Relaxed structures from a DFT study of trifluoroacetylacetone (enol) adsorbed on bare RuAl(110)

They can include metastable forms and reference structures, such as a clean host or a free molecule. Learned potentials proposed many of the starting structures, and made any amorphous part.

A slab (Al32C5F3H5O2Ru32), relaxed in r2SCAN+rVV10 with the first 32 atoms held:
79
Lattice="11.9071 0 0 -5.9535 8.4196 0 0 0 27" pbc="T T F"
Al 1.488 0 5
Al 4.465 0 5
Al 7.442 0 5
Al 10.419 0 5
Ru 0 2.105 5
Ru 2.977 2.105 5
Ru 5.954 2.105 5
Ru 8.93 2.105 5
Al -1.488 4.21 5
Al 1.488 4.21 5
Al 4.465 4.21 5
Al 7.442 4.21 5
Ru -2.977 6.315 5
Ru 0 6.315 5
Ru 2.977 6.315 5
Ru 5.954 6.315 5
Ru 0 0 7.105
Ru 2.977 0 7.105
Ru 5.954 0 7.105
Ru 8.93 0 7.105
Al -1.488 2.105 7.105
Al 1.488 2.105 7.105
Al 4.465 2.105 7.105
Al 7.442 2.105 7.105
Ru -2.977 4.21 7.105
Ru 0 4.21 7.105
Ru 2.977 4.21 7.105
Ru 5.954 4.21 7.105
Al -4.465 6.315 7.105
Al -1.488 6.315 7.105
Al 1.488 6.315 7.105
Al 4.465 6.315 7.105
Al 1.49 0.003 9.181
Al 4.458 0.006 9.182
Al 10.417 -0.001 9.184
Ru 0.007 2.107 9.182
Ru 2.969 2.112 9.181
Ru 5.966 2.11 9.228
Ru 8.915 2.108 9.228
Al -1.496 4.213 9.184
Al 1.488 4.211 9.194
Al 4.478 4.217 9.191
Ru -2.967 6.314 9.182
Ru 0 6.313 9.184
Ru 2.977 6.313 9.184
Ru 5.954 6.306 9.191
Al 1.493 8.412 9.18
Al 7.443 4.216 9.292
Al 4.461 2.068 11.244
Al 10.415 2.099 11.242
Al -4.454 6.342 11.208
Al 4.458 6.33 11.238
Ru 0.003 0.024 11.264
Ru 2.97 0.016 11.282
Al 1.492 2.124 11.295
Al 7.442 2.074 11.318
Ru -0.019 4.191 11.274
Ru 3.005 4.188 11.267
Al 1.486 6.235 11.284
Al -1.5 6.313 11.266
Ru 2.952 8.346 11.277
Ru 0.006 8.352 11.252
Ru -2.935 4.239 11.473
Ru 5.913 4.301 11.507
O 7.799 2.054 13.134
C 8.685 3.128 13.319
C 8.131 4.449 13.463
C 6.681 4.706 13.455
H 6.459 2.783 13.605
O 5.851 3.588 13.626
F 10.378 1.613 14.046
H -3.187 5.166 14.029
H 6.694 6.796 13.976
H 5.123 6.001 14.176
C 9.741 2.77 14.339
C 6.2 5.87 14.28
F -1.228 3.722 14.474
H 6.433 5.682 15.335
F 9.182 2.591 15.555

A slab (Al32C5F3H5O2Ru32), relaxed in r2SCAN+rVV10 with the first 32 atoms held:
79
Lattice="11.9071 0 0 -5.9535 8.4196 0 0 0 27" pbc="T T F"
Al 1.488 0 5
Al 4.465 0 5
Al 7.442 0 5
Al 10.419 0 5
Ru 0 2.105 5
Ru 2.977 2.105 5
Ru 5.954 2.105 5
Ru 8.93 2.105 5
Al -1.488 4.21 5
Al 1.488 4.21 5
Al 4.465 4.21 5
Al 7.442 4.21 5
Ru -2.977 6.315 5
Ru 0 6.315 5
Ru 2.977 6.315 5
Ru 5.954 6.315 5
Ru 0 0 7.105
Ru 2.977 0 7.105
Ru 5.954 0 7.105
Ru 8.93 0 7.105
Al -1.488 2.105 7.105
Al 1.488 2.105 7.105
Al 4.465 2.105 7.105
Al 7.442 2.105 7.105
Ru -2.977 4.21 7.105
Ru 0 4.21 7.105
Ru 2.977 4.21 7.105
Ru 5.954 4.21 7.105
Al -4.465 6.315 7.105
Al -1.488 6.315 7.105
Al 1.488 6.315 7.105
Al 4.465 6.315 7.105
Al 7.426 -0.001 9.191
Ru -0.007 2.096 9.216
Ru 3 2.107 9.171
Ru 5.958 2.111 9.173
Ru 8.922 2.098 9.184
Al -1.499 4.214 9.189
Al 1.488 4.222 9.236
Al 4.458 4.225 9.201
Al 7.451 4.206 9.182
Ru -2.979 6.319 9.194
Ru -0.003 6.296 9.209
Ru 2.969 6.317 9.189
Ru 5.963 6.313 9.198
Al -4.469 8.413 9.237
Al -1.498 8.406 9.198
Al 4.477 8.412 9.2
Al 1.568 2.139 11.111
Al -1.503 2.138 11.245
Al 4.492 2.151 11.236
Al 4.455 6.285 11.245
Ru 5.912 0.017 11.28
Ru 8.916 0.013 11.268
Al 7.433 2.08 11.289
Ru 5.979 4.194 11.269
Ru 8.904 4.207 11.284
Al -4.464 6.318 11.25
Al -1.508 6.295 11.271
Al 1.466 6.376 11.266
Ru 2.957 4.276 11.372
Ru -2.986 8.406 11.37
Ru 11.847 0.008 11.455
Ru 0.039 4.201 11.474
O 1.974 1.426 12.835
C 0.585 1.363 13.029
C -0.002 2.749 13.205
H 5.676 7.714 13.158
C 0.797 3.958 13.399
O 2.231 3.886 13.486
H 2.446 2.93 13.578
C 0.082 0.215 13.814
H -0.936 2.741 13.767
H 11.107 0.446 14.406
F 0.924 6.095 14.43
H -5.081 8.175 14.409
C 0.357 4.88 14.515
F -0.975 5.048 14.546
F 0.714 4.374 15.718

A slab (Al32C5F3H5O2Ru32), relaxed in r2SCAN+rVV10 with the first 32 atoms held:
79
Lattice="11.9071 0 0 -5.9535 8.4196 0 0 0 27" pbc="T T F"
Al 1.488 0 5
Al 4.465 0 5
Al 7.442 0 5
Al 10.419 0 5
Ru 0 2.105 5
Ru 2.977 2.105 5
Ru 5.954 2.105 5
Ru 8.93 2.105 5
Al -1.488 4.21 5
Al 1.488 4.21 5
Al 4.465 4.21 5
Al 7.442 4.21 5
Ru -2.977 6.315 5
Ru 0 6.315 5
Ru 2.977 6.315 5
Ru 5.954 6.315 5
Ru 0 0 7.105
Ru 2.977 0 7.105
Ru 5.954 0 7.105
Ru 8.93 0 7.105
Al -1.488 2.105 7.105
Al 1.488 2.105 7.105
Al 4.465 2.105 7.105
Al 7.442 2.105 7.105
Ru -2.977 4.21 7.105
Ru 0 4.21 7.105
Ru 2.977 4.21 7.105
Ru 5.954 4.21 7.105
Al -4.465 6.315 7.105
Al -1.488 6.315 7.105
Al 1.488 6.315 7.105
Al 4.465 6.315 7.105
Al 1.482 0.003 9.187
Ru -0.009 2.118 9.199
Ru 2.984 2.111 9.185
Ru 5.959 2.103 9.191
Ru 8.927 2.107 9.189
Al -1.498 4.21 9.169
Al 1.504 4.203 9.228
Al 4.476 4.204 9.206
Al 7.428 4.21 9.2
Ru -2.989 6.314 9.18
Ru 0.009 6.311 9.243
Ru 2.972 6.304 9.219
Ru 5.957 6.313 9.188
Al -1.496 8.416 9.171
Al 1.5 8.418 9.177
Al 4.47 8.418 9.182
Ru 5.956 0.088 11.242
Al 1.512 2.061 11.23
Ru 8.929 0.059 11.276
Al -1.487 2.129 11.271
Al 4.457 2.13 11.262
Al 7.457 2.174 11.294
Ru 0.03 4.154 11.341
Ru 5.96 4.235 11.311
Ru -2.954 4.255 11.255
Al -4.469 6.331 11.295
Al -1.499 6.343 11.263
Al 4.452 6.331 11.27
Al 1.511 6.378 11.341
Ru -2.958 8.406 11.278
Ru 5.94 8.417 11.282
Ru 3.007 4.178 11.472
O 0.45 5.74 12.802
C 0.643 4.502 13.344
C 2.021 3.997 13.412
C 3.217 4.805 13.494
O 3.113 6.204 13.742
H 2.073 3.012 13.868
F 5.569 4.644 13.962
H -1.335 4.42 14.165
F 4.351 2.906 14.403
C -0.317 4.138 14.438
C 4.329 4.245 14.351
H -0.288 3.066 14.634
H 2.931 6.348 14.683
H -0.041 4.664 15.361
F 4.2 4.68 15.634

A slab (Al32C5F3H5O2Ru32), relaxed in r2SCAN+rVV10 with the first 32 atoms held:
79
Lattice="11.9071 0 0 -5.9535 8.4196 0 0 0 27" pbc="T T F"
Al 1.488 0 5
Al 4.465 0 5
Al 7.442 0 5
Al 10.419 0 5
Ru 0 2.105 5
Ru 2.977 2.105 5
Ru 5.954 2.105 5
Ru 8.93 2.105 5
Al -1.488 4.21 5
Al 1.488 4.21 5
Al 4.465 4.21 5
Al 7.442 4.21 5
Ru -2.977 6.315 5
Ru 0 6.315 5
Ru 2.977 6.315 5
Ru 5.954 6.315 5
Ru 0 0 7.105
Ru 2.977 0 7.105
Ru 5.954 0 7.105
Ru 8.93 0 7.105
Al -1.488 2.105 7.105
Al 1.488 2.105 7.105
Al 4.465 2.105 7.105
Al 7.442 2.105 7.105
Ru -2.977 4.21 7.105
Ru 0 4.21 7.105
Ru 2.977 4.21 7.105
Ru 5.954 4.21 7.105
Al -4.465 6.315 7.105
Al -1.488 6.315 7.105
Al 1.488 6.315 7.105
Al 4.465 6.315 7.105
Al 7.439 0.002 9.203
Ru -0.009 2.106 9.192
Ru 2.976 2.094 9.243
Ru 5.941 2.111 9.228
Ru 8.946 2.103 9.178
Al -1.49 4.215 9.192
Al 1.478 4.202 9.163
Al 4.471 4.21 9.182
Al 7.451 4.212 9.184
Ru -2.977 6.328 9.202
Ru 0.014 6.32 9.195
Ru 2.975 6.312 9.198
Ru 5.948 6.307 9.189
Al -4.497 8.415 9.158
Al -1.447 8.416 9.216
Al 4.459 8.414 9.19
Al 7.465 2.099 11.224
Ru 2.945 4.335 11.232
Al -1.45 6.254 11.238
Ru 0.008 0.044 11.257
Ru 8.942 0.019 11.285
Al -1.489 2.125 11.305
Al 1.505 2.118 11.323
Al 4.44 2.22 11.347
Ru 0.042 4.185 11.28
Ru 8.919 4.202 11.283
Ru 5.96 4.275 11.285
Al 7.432 6.325 11.256
Al 1.449 6.392 11.294
Al 4.487 6.378 11.3
Ru -2.968 8.334 11.263
Ru 5.924 0.025 11.505
O 3.13 1.57 12.677
C 3.414 0.339 13.265
O 5.519 2.414 13.335
C 4.848 0.029 13.402
C 5.913 1.009 13.378
H 1.435 0.104 14.047
H -0.922 7.56 14
H 5.011 2.653 14.128
F 8.066 1.606 14.222
C 6.967 0.867 14.448
C -3.486 8.347 14.352
H -3.365 7.287 14.576
F 1.4 8.018 14.623
H 2.67 0.497 15.268
F 6.469 1.298 15.644

A slab (Al32C5F3H5O2Ru32), relaxed in rev-vdW-DF2 with the first 32 atoms held:
79
Lattice="11.9714 0 0 -5.9857 8.465 0 0 0 27.1458" pbc="T T F"
Al 1.496 0 5.027
Al 4.489 0 5.027
Al 7.482 0 5.027
Al 10.475 0 5.027
Ru 0 2.116 5.027
Ru 2.993 2.116 5.027
Ru 5.986 2.116 5.027
Ru 8.978 2.116 5.027
Al -1.496 4.233 5.027
Al 1.496 4.233 5.027
Al 4.489 4.233 5.027
Al 7.482 4.233 5.027
Ru -2.993 6.349 5.027
Ru 0 6.349 5.027
Ru 2.993 6.349 5.027
Ru 5.986 6.349 5.027
Ru 0 0 7.143
Ru 2.993 0 7.143
Ru 5.986 0 7.143
Ru 8.978 0 7.143
Al -1.496 2.116 7.143
Al 1.496 2.116 7.143
Al 4.489 2.116 7.143
Al 7.482 2.116 7.143
Ru -2.993 4.233 7.143
Ru 0 4.233 7.143
Ru 2.993 4.233 7.143
Ru 5.986 4.233 7.143
Al -4.489 6.349 7.143
Al -1.496 6.349 7.143
Al 1.496 6.349 7.143
Al 4.489 6.349 7.143
Al 1.498 0.003 9.22
Al 4.482 0.007 9.222
Al 10.476 0.002 9.222
Ru 0.007 2.121 9.231
Ru 2.984 2.125 9.23
Al -1.512 4.235 9.233
Al 1.496 4.235 9.233
Al 4.508 4.236 9.236
Ru -2.982 6.347 9.229
Ru -0.001 6.343 9.233
Ru 2.994 6.345 9.233
Ru 5.984 6.337 9.238
Al 1.499 8.456 9.217
Ru 6.002 2.121 9.281
Ru 8.961 2.12 9.281
Al 7.481 4.237 9.341
Ru 0.005 0.026 11.302
Ru 2.988 0.017 11.32
Al 4.49 2.084 11.327
Al 10.467 2.108 11.329
Ru -0.018 4.214 11.315
Ru 3.016 4.211 11.305
Al -4.476 6.381 11.276
Al 4.488 6.363 11.326
Ru 0.004 8.403 11.291
Ru 2.974 8.385 11.305
Al 1.5 2.135 11.383
Al 7.49 2.072 11.414
Al -1.509 6.347 11.354
Al 1.491 6.274 11.371
Ru -2.959 4.266 11.524
Ru 5.944 4.326 11.548
O 7.836 2.12 13.25
C 8.718 3.212 13.41
C 8.145 4.534 13.52
C 6.683 4.764 13.517
H 6.512 2.821 13.679
O 5.871 3.628 13.691
H 6.657 6.869 14.033
F 10.465 1.736 14.138
H -3.247 5.275 14.08
H 5.093 6.035 14.242
C 6.181 5.925 14.342
C 9.785 2.882 14.437
F -1.269 3.87 14.577
H 6.421 5.745 15.405
F 9.226 2.681 15.662

A slab (Al32C5F3H5O2Ru32), relaxed in vdW-DF2 with the first 32 atoms held:
79
Lattice="12.2309 0 0 -6.1155 8.6486 0 0 0 27.7344" pbc="T T F"
Al 1.528 0 5.136
Al 4.586 0 5.136
Al 7.644 0 5.136
Al 10.702 0 5.136
Ru 0 2.162 5.136
Ru 3.058 2.162 5.136
Ru 6.116 2.162 5.136
Ru 9.173 2.162 5.136
Al -1.529 4.324 5.136
Al 1.529 4.324 5.136
Al 4.586 4.324 5.136
Al 7.644 4.324 5.136
Ru -3.058 6.487 5.136
Ru 0 6.487 5.136
Ru 3.058 6.487 5.136
Ru 6.116 6.487 5.136
Ru 0 0 7.298
Ru 3.058 0 7.298
Ru 6.116 0 7.298
Ru 9.173 0 7.298
Al -1.528 2.162 7.298
Al 1.529 2.162 7.298
Al 4.586 2.162 7.298
Al 7.644 2.162 7.298
Ru -3.058 4.324 7.298
Ru 0 4.324 7.298
Ru 3.058 4.324 7.298
Ru 6.116 4.324 7.298
Al -4.586 6.487 7.298
Al -1.528 6.487 7.298
Al 1.529 6.487 7.298
Al 4.586 6.487 7.298
Al 1.531 0.001 9.419
Al 4.58 0.007 9.416
Al 10.707 0.002 9.414
Ru 0.01 2.168 9.419
Ru 3.049 2.168 9.422
Al -1.545 4.327 9.438
Al 1.53 4.326 9.433
Al 4.593 4.328 9.425
Ru -3.043 6.477 9.423
Ru 0 6.478 9.43
Ru 3.058 6.484 9.425
Ru 6.115 6.464 9.435
Al 1.529 8.64 9.419
Ru 6.133 2.182 9.496
Ru 9.149 2.174 9.493
Al 7.648 4.333 9.57
Ru 0.001 0.033 11.544
Al -1.522 2.164 11.542
Al -4.568 6.549 11.495
Ru 3.057 8.549 11.547
Ru -0.015 8.565 11.537
Ru 3.059 0.02 11.567
Al 4.582 2.122 11.556
Al 1.536 2.182 11.625
Ru -0.007 4.306 11.563
Ru 3.094 4.298 11.553
Al 1.529 6.408 11.615
Al -1.553 6.466 11.599
Al 4.587 6.5 11.556
Al 7.643 2.052 11.666
Ru -3.029 4.375 11.819
Ru 6.075 4.462 11.836
O 8.016 2.146 13.488
C 8.869 3.243 13.756
C 8.281 4.548 13.898
C 6.823 4.802 13.879
H 6.528 2.859 14.083
O 5.959 3.677 14.098
F 10.644 1.74 14.445
H -3.366 5.29 14.432
H 6.845 6.907 14.42
H 5.264 6.126 14.599
C 6.338 5.984 14.71
C 9.935 2.877 14.78
F -1.377 3.881 14.977
H 6.553 5.788 15.768
F 9.363 2.615 16.012
